Computed properties of LaTa2Fe3 (P4/mmm)

The starting structure is a guess, made by putting other elements into a known structure and scaling its cell.

Method
Our DFT code relaxed the cell in r2SCAN, with our DFT code's soft PAW datasets, plane waves to 500 eV, Gaussian smearing of 0.1 eV. That geometry also served for the hybrid HSE06 (our DFT code). A copy was also relaxed with PBEsol (our DFT code).

Computing times, on virtual CPUs of a shared AMD EPYC server
Method | k-points | One run
r2SCAN (our DFT code) | 11×11×4 | 39 s on 1 CPU
r2SCAN (VASP) | 11×11×4 | not given
PBEsol (our DFT code) | 11×11×4 | 26 s on 1 CPU
r2SCAN+rVV10 (our DFT code) | 11×11×4 | 26 s on 1 CPU
HSE06 (our DFT code) | 10×10×4 | 49 s on 6 CPUs
HISS (our DFT code) | 10×10×4 | 53 s on 6 CPUs
PBEsol+DMFT (w2dynamics) | 12×12×4 | not given
One run is the wall time to compute the 6-atom cell from scratch, at fixed geometry with those k-points, plus any analysis of its bands, orbitals and charges, which differs between methods. DMFT's k-points and times are for primitive cells, which can have fewer atoms, and one run covers its bands and all the iterations of its loop.

The properties listed below are for a state with no moment on Fe. HSE06 tends to make a metal's bands too wide and its moments too large, so a GGA is often nearer to measurement. The density of states is a broadened average over interpolated bands, and can be 20% or more from the value at the Fermi level itself. A review of the runs doubts the formation energy from r2SCAN (our DFT code), r2SCAN+rVV10 (our DFT code), HSE06 (our DFT code) and HISS (our DFT code), as a missing or small moment may come from starting with too little spin, or none.

Structure
The crystal is tetragonal (P4/mmm). Its primitive cell in extended XYZ format, in Å:
6
Lattice="3.0556 0 0 0 3.0556 0 0 0 10.309" pbc="T T T"
Fe 1.528 1.528 5.154
Fe 1.528 1.528 2.319
Fe 1.528 1.528 7.99
La 0 0 0
Ta 0 0 3.581
Ta 0 0 6.728

Stability
At 0 K, PBEsol finds no imaginary vibration at the zone centre, though the machine-learned potential PET-OMat-S finds it unstable, with imaginary vibration in a supercell of 24 atoms (down to 27i cm⁻¹). In r2SCAN it is unstable against its elements.

Properties
Property | Method and value
Formation energy (eV/atom) | r2SCAN gives 0.229, PBEsol gives −0.036
Volume per atom (Å³) | r2SCAN gives 16.04, PBEsol gives 15.61
Bulk modulus (GPa) | PBEsol gives 167
Density of states at E_F (states/eV per atom) | r2SCAN gives 0.70, HSE06 gives 0.52, PBEsol gives 0.81
Shear modulus (GPa) | PBEsol gives 62
Debye temperature from elasticity (K) | PBEsol gives 305

It has no band gap in r2SCAN. It has none in HSE06 or HISS either. The machine-learned potential PET-OMat-S disagrees on the shear modulus, giving 40 GPa. Dynamical mean-field theory (PBEsol+DMFT in w2dynamics; U = 6.6 eV and J = 0.82 eV on Fe d; no 4f states) describes the paramagnet at 600 K. Such results depend on U and J. The paramagnet is a Fermi liquid. It has a mass enhancement of 1.5 and no large unscreened d moment.